Relaxed surfaces of InGaP2 (P-4m2)

Miller indices refer to the conventional cell with roughly a = 4.0 Å, c = 5.8 Å. A slab's termination, or an adsorbate's site, needn't be the most stable one. Unless it was free, the lattice is the bulk crystal's, which may come from another functional.

A (100) slab (4 Ga, 4 In and 8 P atoms), relaxed in r2SCAN+rVV10 with the first 8 atoms held:
16
Lattice="3.9886 0 0 0 5.7005 0 0 0 28.3001" pbc="T T F"
In 0 0 11.159
P 1.994 1.548 11.159
Ga 1.994 2.85 13.153
P 0 4.153 13.153
In 0 0 15.147
P 1.994 1.548 15.147
Ga 1.994 2.85 17.142
P 0 4.153 17.142
P 1.994 1.732 7.015
In 0 0.369 7.562
Ga 1.994 2.819 9.119
P 0 4.135 9.141
P 1.994 1.498 19.095
In 0 5.643 19.236
Ga 1.994 3.201 20.694
P 0 4.242 21.388

A (112) slab (7 Ga, 7 In and 14 P atoms), relaxed in r2SCAN+rVV10:
28
Lattice="5.6407 0 0 0 8.0196 0 0 0 26.5411" pbc="T T F"
P 4.283 1.94 6.955
P 4.029 6.185 7.142
In 5.338 4.107 7.627
Ga 5.322 0.014 7.723
In 2.919 2.068 9.125
Ga 2.902 6.066 9.227
P 1.499 7.989 9.188
P 1.497 4.156 9.364
P 4.309 6.013 11.17
In 0.069 0.102 11.288
P 4.266 2.176 11.316
Ga 0.066 4.078 11.286
P 1.491 4.027 13.183
Ga 2.899 2.111 13.271
In 2.909 6.12 13.271
P 1.491 0.194 13.358
P 4.266 2.045 15.225
Ga 0.066 0.143 15.255
In 0.069 4.119 15.253
P 4.309 6.228 15.371
P 1.497 0.065 17.177
Ga 2.902 6.174 17.314
In 2.919 2.153 17.416
P 1.499 4.252 17.353
Ga 5.322 4.207 18.818
In 5.338 0.114 18.914
P 4.029 6.056 19.399
P 4.283 2.281 19.586

A (001) slab (6 Ga, 6 In and 12 P atoms), relaxed in r2SCAN+rVV10:
24
Lattice="5.6407 0 0 0 5.6407 0 0 0 31.4415" pbc="T T F"
Ga 2.82 0 8.266
P 4.364 1.544 8.364
P 1.277 4.097 8.364
In 0 0 10.006
In 2.82 2.82 10.006
P 1.406 1.414 11.567
P 4.234 4.227 11.567
Ga 2.82 0 12.865
Ga 0 2.82 12.874
P 4.229 1.409 14.174
P 1.412 4.232 14.174
In 0 0 15.721
In 2.82 2.82 15.721
P 1.409 1.412 17.268
P 4.232 4.229 17.268
Ga 2.82 0 18.567
Ga 0 2.82 18.576
P 4.227 1.406 19.875
P 1.414 4.234 19.875
In 0 0 21.435
In 2.82 2.82 21.435
P 1.544 1.277 23.077
P 4.097 4.364 23.077
Ga 0 2.82 23.175

A (210) slab (14 Ga, 14 In and 28 P atoms), relaxed in r2SCAN+rVV10:
56
Lattice="8.9188 0 0 0 11.401 0 0 0 26.8263" pbc="T T F"
P 6.146 10.591 7.333
P 7.81 7.179 7.848
P 7.404 0.97 7.85
Ga 1.012 7.994 7.853
In 2.902 6.189 8.292
In 3.959 11.053 8.377
P 1.771 4.025 8.748
Ga 6.488 8.773 8.958
P 1.796 9.931 8.958
Ga 6.321 2.323 9.371
In 8.868 5.615 9.631
In 8.865 0.107 9.778
P 4.555 7.427 9.755
P 4.245 1.563 9.974
Ga 2.541 3.068 10.725
P 7.113 4.095 10.694
Ga 2.696 8.583 10.785
P 7.243 9.899 10.871
In 5.329 5.743 11.505
P 0.873 7.207 11.548
P 0.856 1.618 11.594
In 5.376 11.383 11.701
Ga 7.997 2.849 12.545
P 3.562 4.22 12.503
Ga 8.1 8.546 12.567
P 3.547 9.887 12.566
P 6.262 7.25 13.348
In 1.76 0.083 13.409
In 1.807 5.784 13.418
P 6.224 1.549 13.479
Ga 4.386 2.846 14.26
P 0.021 4.186 14.26
Ga 4.489 8.55 14.282
P 0.005 9.92 14.323
In 7.11 5.683 15.125
P 2.712 7.319 15.232
In 7.157 0.042 15.321
P 2.694 1.507 15.278
Ga 0.872 2.882 16.041
P 5.244 4.198 15.955
Ga 1.026 8.768 16.101
P 5.373 9.796 16.133
P 8.241 7.264 16.852
In 3.621 5.807 17.048
P 7.931 1.727 17.071
In 3.618 11.315 17.196
Ga 6.165 8.024 17.456
Ga 5.999 3.072 17.869
P 1.771 4.231 17.869
P 1.796 9.725 18.079
In 8.528 5.353 18.45
In 0.666 0.489 18.535
P 4.676 1.478 18.978
Ga 2.556 2.294 18.973
P 5.082 6.671 18.976
P 6.34 4.891 19.494
